Relaxed structures from a DFT study of Ga on Hf's site near the interface of amorphous HfO2 on amorphous InGaZn4O7

They can include metastable forms and reference structures, such as a clean host or a free molecule. Learned potentials proposed many of the starting structures, and made any amorphous part.

A periodic cell (Ga12Hf39In11O157Zn44, net moment 1 μB), relaxed in HSE06:
263
Lattice="11 0 0 0 11 0 0 0 26.5684" pbc="T T T"
O 4.386 8.603 0.149
O 10.967 7.107 0.532
O 2.931 6.497 0.669
In 1.474 2.498 0.807
O 6.775 8.955 0.917
O 9.732 9.487 0.862
Zn 0.186 10.77 1.026
Zn 7.338 7.086 1.089
O 6.16 5.53 1.313
Zn 5.904 1.769 1.404
O 1.302 4.457 1.447
Zn 2.851 8.372 1.442
In 8 10.494 1.544
O 5.143 10.964 1.512
O 1.844 9.946 1.595
O 10.873 1.577 1.997
Zn 4.418 6.034 1.962
Zn 3.315 0.065 2.186
Zn 10.18 7.914 2.158
O 7.829 1.413 2.268
O 2.619 1.873 2.458
Zn 5.537 9.155 2.481
O 5.414 3.193 2.599
Ga 9.309 2.348 2.734
O 8.893 4.108 2.671
Zn 6.913 4.354 2.689
O 8.441 7.226 2.766
O 4.244 7.812 2.881
Zn 1.479 5.164 3.191
O 3.457 5.424 3.615
O 7.045 9.954 3.571
Zn 0.986 1.844 3.702
In 3.735 3.207 3.719
O 0.118 6.492 3.663
O 10.249 9.155 3.923
O 3.971 10.587 4.048
In 9.049 5.684 4.103
Zn 5.776 0.213 4.405
O 1.728 3.526 4.433
Zn 8.202 8.632 4.363
O 9.958 1.876 4.48
O 7.093 4.873 4.614
Ga 3.638 7.067 4.575
O 2.184 8.337 4.611
Zn 10.123 10.937 4.696
Ga 0.394 7.939 4.779
O 5.006 2.075 5.045
O 1.254 0.298 5.108
Ga 2.713 10.026 5.186
Zn 6.352 3.368 5.481
O 8.277 7.186 5.649
O 5.037 7.386 5.719
O 10.037 4.946 5.847
Zn 1.04 4.665 5.913
Zn 9.554 3.049 6.075
Zn 6.522 6.144 6.065
O 8.905 10.469 6.122
O 2.339 6.073 6.312
O 5.996 10.857 6.408
O 0.062 7.944 6.588
Ga 1.169 1.326 6.668
O 7.755 2.433 6.742
Zn 4.651 1.324 6.776
Zn 5.337 8.986 6.771
Ga 7.671 0.528 6.949
O 0.437 2.967 6.938
O 5.35 4.514 6.886
O 3.261 9.489 6.906
In 9.454 6.55 7.293
Zn 10.142 9.575 7.344
O 2.84 1.122 7.416
Zn 3.701 5.306 7.485
Zn 1.99 7.658 7.568
O 0.152 0.252 7.771
O 7.623 5.54 7.967
In 6.565 3.675 8.419
O 6.321 8.361 8.382
O 5.222 2.036 8.521
Ga 2.654 10.452 8.493
Zn 0.649 3.882 8.724
O 10.663 5.562 8.715
O 9.341 8.406 8.744
O 7.713 0.274 8.759
O 2.609 4.157 8.904
O 3.509 6.899 8.863
O 1.497 9.05 8.93
Zn 3.313 2.368 9.234
Ga 0.277 0.915 9.495
Zn 4.619 8.365 9.51
Zn 5.754 0.527 9.581
In 6.717 6.486 9.572
O 4.204 10.263 9.6
In 7.671 9.362 9.844
O 2.079 0.771 9.853
O 10.792 2.595 9.898
O 5.351 4.921 10.015
In 10.843 8.91 10.23
Zn 8.24 1.372 10.428
O 7.352 3.146 10.386
Ga 10.252 5.91 10.438
O 10.169 10.863 10.446
In 3.308 5.511 10.45
O 8.41 6.149 10.839
O 6.101 8.005 10.885
O 6.894 0.005 11.089
O 4.009 2.175 11.099
O 0.478 7.14 11.065
Zn 5.561 3.382 11.371
In 3.368 0.066 11.545
O 8.924 8.918 11.538
Zn 8.393 4.306 11.618
O 10.398 4.579 11.716
Zn 10.784 2.662 11.866
O 3.702 7.007 11.994
Zn 2.07 8.074 12.035
O 2.269 4.674 12.093
O 1.655 9.944 12.083
O 9.083 1.631 12.225
Zn 9.48 10.655 12.313
Zn 2.702 2.728 12.509
Zn 8.232 7.389 12.495
O 4.732 9.813 12.545
Ga 5.143 8.023 12.579
Zn 0.513 5.658 12.985
Zn 6.366 10.819 12.951
O 5.128 4.125 13.132
O 0.942 1.932 13.272
O 3.645 0.993 13.501
O 8.146 4.134 13.53
O 6.495 7.096 13.47
O 6.447 1.694 13.637
Zn 3.482 5.2 13.599
Ga 8.186 2.3 13.743
O 1.392 7.344 13.676
O 9.566 6.709 13.753
Zn 1.08 10.934 13.754
O 10.213 10.095 14.031
Zn 6.477 5.088 14.067
Zn 10.655 8.217 14.262
O 3.005 3.312 14.439
O 7.117 9.689 14.39
Hf 4.804 2.33 14.675
O 0.031 4.595 14.671
O 4.449 8.395 14.699
Zn 4.027 10.398 14.69
O 9.153 1.422 14.988
Hf 1.109 3.05 15.127
Hf 2.508 7.868 15.331
O 2.065 10.135 15.268
Hf 9.31 5.506 15.403
O 3.111 5.962 15.383
Hf 6.54 7.9 15.52
Hf 8.673 10.388 15.497
O 7.304 5.946 15.653
O 4.779 0.794 16.005
O 5.28 3.887 15.957
O 0.555 7.97 16.023
O 8.615 8.278 15.99
O 8.416 3.853 16.192
O 0.105 2.017 16.428
O 7.514 0.668 16.579
O 2.06 3.645 16.852
O 5.327 6.571 16.941
Hf 9.026 2.146 17.018
O 6.009 9.133 17.031
Hf 3.611 4.926 17.097
O 9.849 6.081 17.235
O 3.008 8.706 17.157
Ga 1.881 10.214 17.223
O 9.642 10.204 17.269
Hf 6.742 4.619 17.415
Hf 10.224 8.099 17.496
Hf 5.859 0.161 17.659
O 2.134 0.835 17.915
Hf 4.575 7.946 18.185
O 7.431 2.845 18.277
O 10.27 3.542 18.291
Hf 1.032 2.408 18.352
O 0.695 9.322 18.422
O 10.16 1.038 18.5
O 4.988 4.248 18.473
O 3.109 6.314 18.465
O 7.66 5.803 18.785
O 4.673 9.934 18.885
O 7.362 0.162 19.072
O 8.911 8.457 19.057
O 5.133 1.539 19.189
O 2.332 3.828 19.334
Hf 9.564 5.151 19.271
O 0.353 6.883 19.36
Hf 9.186 10.507 19.505
O 5.639 7.438 19.856
Hf 4.201 3.251 20.081
Hf 1.845 5.667 20.189
Hf 7.215 2.006 20.272
Hf 1.07 8.77 20.324
O 0.659 1.989 20.425
Hf 7.66 7.625 20.367
O 8.613 3.682 20.471
O 2.398 10.331 20.496
Hf 4.379 10.968 20.534
O 8.98 1.139 20.743
O 10.955 4.703 20.779
O 2.67 7.581 20.844
O 10.806 10.264 20.93
O 8.955 6.348 21.033
O 3.368 1.662 21.143
O 5.911 3.403 21.108
O 3.639 5.054 21.23
O 8.288 9.497 21.273
O 6.152 0.525 21.43
Hf 10.057 2.717 21.489
Hf 1.587 0.735 21.748
Hf 4.696 7.318 21.694
O 4.705 9.421 21.853
O 10.956 7.928 22.039
O 6.689 7.97 22.203
O 1.42 5.865 22.37
Hf 10.225 5.856 22.542
O 7.843 2.453 22.688
O 5.814 5.849 22.655
Hf 6.563 10.04 22.714
Hf 9.904 9.793 22.789
O 10.857 1.139 22.866
O 1.777 3.231 22.925
O 1.565 9.723 22.914
Hf 6.587 4.014 22.977
O 10.321 3.871 23.181
Hf 2.997 4.649 23.175
O 3.61 7.211 23.388
Hf 1.589 7.704 23.36
O 8.307 5.426 23.522
O 8.3 10.806 23.547
O 4.658 3.448 23.628
O 2.382 0.966 23.716
O 8.886 8.182 23.741
Hf 7.118 7.049 24.103
O 5.739 0.551 24.221
Hf 0.552 2.448 24.431
O 0.031 6.713 24.471
O 6.058 8.862 24.518
Hf 7.792 1.45 24.619
O 10.778 9.665 24.702
Hf 4.069 1.845 24.833
Zn 9.149 4.069 24.906
O 2.527 5.608 24.911
Hf 1.831 10.424 24.912
O 7.185 3.506 24.985
O 9.574 2.046 25.088
O 2.186 8.418 25.187
O 5.608 6.104 25.271
O 2.398 2.862 25.546
Hf 3.914 7.147 25.483
Hf 9.884 8.082 25.612
O 0.008 4.077 25.714
O 3.655 10.988 25.715
O 8.208 7.025 25.912
O 0.844 0.845 26.022
Hf 5.553 10.159 26.057
Zn 5.899 4.367 26.247
O 7.274 0.362 26.303
O 5.077 2.579 26.374
Hf 1.1 5.625 26.381

A periodic cell (Ga12Hf39In11O157Zn44, charge -1), relaxed in HSE06:
263
Lattice="11 0 0 0 11 0 0 0 26.5684" pbc="T T T"
O 4.384 8.616 0.15
O 10.96 7.108 0.553
O 2.941 6.49 0.653
In 1.462 2.506 0.824
O 6.781 8.96 0.901
O 9.718 9.493 0.87
Zn 0.177 10.772 1.031
Zn 7.338 7.088 1.091
O 6.16 5.537 1.33
Zn 5.916 1.768 1.387
Zn 2.839 8.371 1.421
O 1.302 4.467 1.453
O 5.142 10.964 1.525
O 1.833 9.946 1.604
In 7.99 10.499 1.558
O 10.872 1.577 2.013
Zn 4.411 6.038 1.952
Zn 3.311 0.063 2.18
Zn 10.176 7.92 2.168
O 7.83 1.406 2.316
O 2.622 1.874 2.461
Zn 5.535 9.146 2.466
O 5.43 3.183 2.602
O 8.899 4.106 2.682
Zn 6.919 4.355 2.694
Ga 9.312 2.346 2.757
O 8.439 7.227 2.771
O 4.238 7.812 2.873
Zn 1.486 5.162 3.197
O 3.465 5.419 3.612
O 7.041 9.938 3.567
Zn 0.996 1.844 3.709
In 3.747 3.204 3.715
O 0.123 6.484 3.667
O 10.261 9.151 3.916
O 3.972 10.591 4.041
In 9.052 5.688 4.11
Zn 5.779 0.214 4.385
O 1.74 3.524 4.436
Zn 8.208 8.639 4.383
O 9.973 1.874 4.497
O 7.099 4.872 4.619
Ga 3.648 7.062 4.571
O 2.194 8.333 4.604
Zn 10.143 10.931 4.7
Ga 0.405 7.934 4.772
O 5.014 2.071 5.042
O 1.26 0.291 5.1
Ga 2.723 10.021 5.181
Zn 6.364 3.36 5.476
O 8.287 7.183 5.653
O 5.051 7.378 5.711
Zn 1.047 4.668 5.914
O 10.044 4.946 5.852
Zn 9.567 3.051 6.088
Zn 6.533 6.137 6.08
O 8.91 10.436 6.104
O 2.356 6.07 6.304
O 6.007 10.848 6.387
O 0.079 7.935 6.575
Ga 1.181 1.331 6.656
O 7.766 2.421 6.731
Zn 4.668 1.313 6.773
Zn 5.347 8.979 6.767
Ga 7.684 0.512 6.926
O 0.457 2.975 6.933
O 5.355 4.499 6.88
O 3.284 9.477 6.891
In 9.465 6.557 7.304
Zn 10.176 9.572 7.346
O 2.852 1.103 7.388
Zn 3.711 5.297 7.482
Zn 2.005 7.656 7.555
O 0.131 0.28 7.742
O 7.624 5.534 7.962
In 6.566 3.664 8.416
O 6.335 8.344 8.368
O 5.231 2.017 8.523
Ga 2.677 10.446 8.479
O 7.717 0.26 8.733
Zn 0.663 3.877 8.727
O 10.661 5.542 8.718
O 9.374 8.384 8.718
O 2.627 4.139 8.89
O 3.515 6.895 8.862
O 1.483 9.067 8.874
Zn 3.329 2.352 9.242
Ga 0.291 0.911 9.477
Zn 4.646 8.351 9.518
Zn 5.782 0.506 9.582
In 6.739 6.453 9.595
O 4.225 10.252 9.571
O 2.095 0.771 9.826
In 7.689 9.333 9.802
O 10.807 2.589 9.896
O 5.358 4.888 9.998
In 10.88 8.905 10.243
Zn 8.265 1.373 10.392
O 7.375 3.14 10.371
In 3.323 5.493 10.438
Ga 10.267 5.9 10.446
O 10.154 10.851 10.385
O 8.428 6.123 10.855
O 6.105 7.962 10.879
O 0.519 7.118 11.033
O 4.033 2.135 11.107
O 6.949 10.983 11.077
Zn 5.592 3.35 11.371
In 3.402 0.037 11.544
O 8.927 8.859 11.465
Zn 8.413 4.294 11.64
O 10.424 4.575 11.73
Zn 10.809 2.654 11.868
O 1.668 9.903 11.948
O 3.728 6.951 12.011
Zn 2.112 8.047 12.026
O 2.29 4.634 12.065
O 9.099 1.639 12.199
Zn 9.389 10.635 12.216
Zn 2.724 2.695 12.508
Zn 8.238 7.396 12.533
O 4.773 9.773 12.46
Ga 5.155 7.994 12.606
Zn 0.578 5.63 12.988
Zn 6.379 10.77 12.95
O 5.169 4.1 13.111
O 0.976 1.895 13.249
O 3.693 0.925 13.531
O 8.162 4.117 13.547
Zn 3.538 5.196 13.539
O 6.493 7.055 13.49
O 6.46 1.67 13.582
O 1.414 7.332 13.649
Zn 1.064 10.868 13.638
Ga 8.194 2.28 13.726
O 9.523 6.728 13.832
O 10.239 10.013 13.812
Zn 6.481 5.062 14.125
Zn 10.729 8.174 14.303
O 7.225 9.625 14.306
O 3.051 3.275 14.414
O 0.064 4.574 14.64
Hf 4.846 2.303 14.656
O 4.474 8.42 14.698
Zn 4.003 10.397 14.813
O 9.076 1.366 14.988
Hf 1.149 3.04 15.123
O 2.023 10.014 15.126
O 3.159 5.932 15.301
Hf 9.321 5.424 15.411
Hf 2.502 7.843 15.363
Hf 8.836 10.299 15.403
Hf 6.533 7.897 15.547
O 7.32 5.95 15.694
O 5.33 3.896 15.91
O 4.934 0.81 16.03
O 0.597 7.61 16.052
O 8.527 8.342 16.147
O 8.39 3.804 16.2
O 0.053 2.078 16.379
O 10.511 9.95 16.483
O 7.778 0.35 16.776
O 2.098 3.598 16.845
O 5.264 6.616 16.926
Hf 3.631 4.914 17.02
O 5.911 9.134 17.02
Ga 1.385 10.198 17.05
Hf 9.044 2.065 17.065
O 9.785 6.051 17.244
O 2.845 8.744 17.183
Hf 6.759 4.576 17.422
Hf 10.221 8.062 17.47
Hf 5.957 0.111 17.715
O 1.95 0.743 17.786
Hf 4.463 7.992 18.169
O 7.399 2.774 18.271
O 10.274 3.568 18.29
O 10.089 0.983 18.445
Hf 0.95 2.334 18.354
O 4.969 4.221 18.433
O 3.049 6.254 18.396
O 0.477 9.33 18.598
O 7.644 5.787 18.789
O 4.696 9.944 18.912
O 8.831 8.642 18.952
O 7.362 0.164 19.221
O 5.124 1.528 19.217
Hf 9.563 5.155 19.258
O 2.284 3.767 19.357
O 0.31 6.836 19.363
Hf 9.282 10.622 19.628
O 5.625 7.47 19.818
Hf 4.176 3.239 20.051
Hf 1.848 5.649 20.117
Hf 7.201 2.002 20.329
Hf 7.656 7.702 20.297
Hf 1.074 8.766 20.386
O 0.635 1.962 20.456
O 8.604 3.663 20.481
O 2.392 10.332 20.527
Hf 4.368 10.981 20.549
O 2.726 7.574 20.695
O 10.927 4.698 20.804
O 8.947 1.135 20.92
O 8.958 6.426 20.982
O 10.846 10.306 21.047
O 5.879 3.424 21.11
O 3.344 1.67 21.156
O 3.615 5.045 21.203
O 8.317 9.502 21.338
O 6.11 0.551 21.502
Hf 10.065 2.734 21.51
Hf 4.683 7.348 21.66
Hf 1.578 0.733 21.781
O 4.707 9.428 21.86
O 10.945 7.957 22.086
O 6.689 7.969 22.168
O 1.413 5.918 22.34
Hf 10.211 5.873 22.49
O 7.766 2.475 22.737
O 5.744 5.878 22.678
Hf 6.562 10.035 22.723
Hf 9.864 9.833 22.845
O 10.859 1.154 22.926
O 1.749 3.262 22.95
Hf 6.536 4.045 22.976
O 1.632 9.705 22.968
Hf 2.975 4.681 23.141
O 10.294 3.896 23.201
O 3.578 7.276 23.369
Hf 1.547 7.701 23.442
O 8.275 5.459 23.462
O 4.624 3.47 23.644
O 8.266 10.834 23.606
O 2.378 0.988 23.746
O 8.843 8.224 23.789
Hf 7.099 7.058 24.088
O 5.708 0.566 24.27
Hf 0.529 2.471 24.456
O 10.985 6.702 24.499
O 6.031 8.87 24.513
Hf 7.753 1.499 24.642
O 10.784 9.649 24.726
Hf 4.046 1.869 24.847
Zn 9.127 4.113 24.9
O 2.489 5.664 24.873
Hf 1.83 10.433 24.939
O 7.173 3.568 25.003
O 9.541 2.076 25.108
O 5.596 6.123 25.28
O 2.157 8.424 25.261
Hf 3.912 7.173 25.465
O 2.377 2.893 25.573
Hf 9.856 8.076 25.634
O 10.981 4.098 25.737
O 3.636 0.011 25.758
O 8.196 6.986 25.912
O 0.823 0.859 26.037
Hf 5.542 10.182 26.058
O 7.239 0.413 26.349
Zn 5.887 4.392 26.262
O 5.064 2.605 26.386
Hf 1.091 5.635 26.381

A periodic cell (Ga12Hf39In11O157Zn44, charge -1), relaxed in HSE06:
263
Lattice="11 0 0 0 11 0 0 0 26.5684" pbc="T T T"
O 4.385 8.629 0.177
O 10.973 7.114 0.566
O 2.947 6.498 0.683
In 1.477 2.507 0.837
O 6.784 8.959 0.914
O 9.724 9.495 0.886
Zn 0.178 10.779 1.036
Zn 7.352 7.09 1.105
O 6.17 5.541 1.335
Zn 5.924 1.778 1.404
O 1.31 4.466 1.459
Zn 2.852 8.371 1.471
O 5.164 10.973 1.531
O 1.848 9.956 1.577
In 7.995 10.494 1.579
O 10.877 1.581 2.017
Zn 4.428 6.036 1.98
Zn 3.325 0.069 2.168
Zn 10.178 7.923 2.182
O 7.834 1.412 2.316
O 2.635 1.875 2.467
Zn 5.541 9.137 2.487
O 5.424 3.204 2.591
O 8.905 4.109 2.688
Zn 6.927 4.358 2.702
Ga 9.317 2.35 2.765
O 8.444 7.233 2.782
O 4.245 7.804 2.902
Zn 1.491 5.162 3.202
O 3.47 5.412 3.62
O 7.054 9.94 3.57
Zn 1.002 1.845 3.708
In 3.753 3.208 3.724
O 0.13 6.485 3.662
O 10.273 9.156 3.913
O 3.986 10.588 4.02
In 9.052 5.696 4.117
Zn 5.789 0.22 4.376
O 1.744 3.523 4.438
Zn 8.226 8.668 4.427
O 9.981 1.872 4.502
O 7.102 4.873 4.624
Ga 3.636 7.041 4.611
O 2.197 8.338 4.596
Zn 10.159 10.931 4.713
Ga 0.411 7.934 4.767
O 5.029 2.068 5.027
O 1.274 0.293 5.088
Ga 2.738 10.024 5.165
Zn 6.377 3.356 5.481
O 8.285 7.184 5.659
O 5.057 7.371 5.726
O 10.048 4.953 5.848
Zn 1.051 4.684 5.91
Zn 9.576 3.059 6.09
Zn 6.535 6.133 6.091
O 8.908 10.398 6.089
O 2.386 6.085 6.273
O 6.02 10.844 6.371
Ga 1.185 1.349 6.635
O 0.082 7.916 6.563
O 7.78 2.413 6.716
Zn 4.68 1.305 6.755
Zn 5.362 8.978 6.767
Ga 7.7 0.503 6.909
O 0.473 2.995 6.924
O 5.344 4.49 6.873
O 3.318 9.493 6.869
In 9.456 6.564 7.313
Zn 10.213 9.566 7.35
O 2.855 1.114 7.363
Zn 3.714 5.307 7.495
Zn 2.005 7.66 7.54
O 0.077 0.332 7.693
O 7.6 5.544 7.965
In 6.555 3.671 8.415
O 6.336 8.345 8.379
Ga 2.686 10.459 8.443
O 5.234 2.015 8.495
O 7.71 0.257 8.715
Zn 0.656 3.873 8.726
O 10.637 5.519 8.704
O 9.395 8.383 8.711
O 1.442 9.117 8.767
O 2.618 4.155 8.881
O 3.493 6.904 8.869
Zn 3.326 2.365 9.212
Ga 0.264 0.918 9.438
Zn 4.641 8.351 9.529
Zn 5.776 0.513 9.57
In 6.722 6.461 9.613
O 4.212 10.253 9.562
O 2.069 0.78 9.786
In 7.718 9.328 9.777
O 10.786 2.589 9.89
O 5.34 4.893 10.001
In 10.942 8.933 10.25
O 10.116 10.855 10.335
Zn 8.272 1.369 10.362
O 7.358 3.126 10.357
Ga 10.279 5.906 10.436
In 3.295 5.496 10.452
O 8.433 6.112 10.833
O 0.563 7.106 10.948
O 6.073 7.973 10.898
O 4.037 2.116 11.046
O 6.947 10.966 11.054
Zn 5.562 3.345 11.358
O 8.942 8.838 11.448
In 3.36 0.025 11.491
Zn 8.414 4.278 11.601
O 10.424 4.564 11.718
O 1.593 9.844 11.779
Zn 10.814 2.638 11.862
O 3.714 6.925 12.04
O 2.296 4.578 12.077
Zn 2.078 8.01 12.084
O 9.095 1.619 12.183
Zn 9.365 10.621 12.174
Zn 2.747 2.675 12.529
Zn 8.249 7.368 12.502
O 4.71 9.777 12.505
Ga 5.137 7.974 12.654
Zn 6.356 10.772 12.898
Zn 0.526 5.547 13.03
O 5.114 4.051 13.121
O 0.957 1.868 13.257
O 3.691 0.998 13.432
O 6.531 6.996 13.441
O 8.132 4.09 13.496
Zn 1.033 10.838 13.532
O 6.472 1.631 13.612
Zn 3.499 5.222 13.555
O 1.345 7.202 13.63
Ga 8.198 2.271 13.705
O 9.518 6.684 13.82
O 10.204 10.008 13.788
Zn 6.486 5.04 14.05
Zn 10.714 8.16 14.248
O 7.186 9.593 14.251
O 3.001 3.243 14.509
Hf 4.829 2.283 14.649
Zn 4.042 10.331 14.624
O 10.994 4.478 14.696
O 4.582 8.304 14.652
O 2.159 9.8 14.671
O 9.117 1.399 14.987
Hf 1.128 2.977 15.167
O 3.159 5.954 15.309
Hf 8.751 10.297 15.33
Hf 2.445 7.918 15.372
Hf 9.34 5.482 15.464
Hf 6.52 7.848 15.503
O 7.322 5.918 15.662
O 5.306 3.863 15.907
O 4.884 0.738 15.971
O 0.516 7.602 16.024
O 8.56 8.323 16.077
O 8.411 3.824 16.195
O 0.163 1.848 16.449
O 10.424 9.98 16.448
O 7.713 0.375 16.689
O 1.991 3.702 16.906
Hf 8.996 2.073 17.035
Hf 3.614 4.954 17.004
O 5.325 6.508 16.957
O 5.945 9.089 16.999
O 2.951 8.553 17.146
O 9.763 6.072 17.341
Hf 6.708 4.598 17.369
Hf 10.223 8.088 17.476
Ga 0.498 10.992 17.504
Hf 5.912 0.065 17.664
O 1.913 0.898 18.113
Hf 4.506 7.953 18.142
O 7.383 2.751 18.219
O 10.211 3.537 18.235
O 10.04 0.905 18.423
O 4.947 4.18 18.417
Hf 0.987 2.59 18.501
O 3.11 6.229 18.483
O 0.15 9.522 18.744
O 7.57 5.748 18.811
O 8.701 8.59 18.907
O 4.69 9.918 18.905
O 7.348 0.123 19.151
O 5.124 1.523 19.207
Hf 9.45 5.101 19.284
O 0.449 7.042 19.36
O 2.297 3.846 19.454
Hf 9.223 10.51 19.691
O 5.61 7.442 19.864
Hf 4.203 3.272 20.073
Hf 7.161 1.958 20.232
Hf 1.866 5.754 20.165
Hf 7.616 7.678 20.314
O 8.565 3.631 20.442
Hf 1.042 8.82 20.429
O 0.559 2.047 20.523
O 2.365 10.374 20.547
Hf 4.343 10.982 20.528
O 10.903 4.781 20.753
O 2.693 7.626 20.837
O 8.887 1.113 20.882
O 8.949 6.415 20.971
O 3.336 1.696 21.138
O 5.908 3.394 21.119
O 10.825 10.358 21.128
O 3.663 5.107 21.24
O 8.321 9.474 21.338
O 6.105 0.554 21.475
Hf 9.941 2.703 21.595
Hf 4.687 7.342 21.69
Hf 1.559 0.793 21.792
O 4.692 9.448 21.868
O 10.953 7.964 22.087
O 6.674 7.994 22.205
O 1.418 5.9 22.368
Hf 10.227 5.894 22.493
O 5.802 5.869 22.693
Hf 6.528 10.063 22.743
O 7.904 2.527 22.768
Hf 9.877 9.839 22.905
O 10.844 1.184 22.965
O 1.792 3.259 22.976
Hf 6.57 4.038 22.978
O 1.608 9.715 22.988
O 10.331 3.927 23.204
Hf 3.004 4.691 23.166
O 3.611 7.247 23.41
Hf 1.589 7.709 23.425
O 8.307 5.473 23.474
O 4.655 3.47 23.643
O 8.266 10.856 23.592
O 2.383 0.986 23.751
O 8.858 8.23 23.807
Hf 7.107 7.064 24.105
O 5.729 0.574 24.257
Hf 0.555 2.492 24.478
O 0.017 6.731 24.5
O 6.039 8.88 24.536
Hf 7.784 1.504 24.677
Hf 4.059 1.874 24.848
O 10.777 9.681 24.774
Zn 9.144 4.132 24.902
O 2.518 5.647 24.907
O 7.182 3.571 25.004
Hf 1.84 10.437 24.956
O 9.56 2.096 25.147
O 5.61 6.133 25.297
O 2.176 8.426 25.252
Hf 3.921 7.175 25.503
O 2.403 2.893 25.589
O 0 4.115 25.738
Hf 9.873 8.075 25.655
O 3.656 0.017 25.754
O 8.214 6.985 25.926
O 0.84 0.874 26.047
Hf 5.554 10.183 26.08
O 7.268 0.398 26.35
Zn 5.899 4.395 26.27
O 5.093 2.596 26.38
Hf 1.109 5.644 26.397
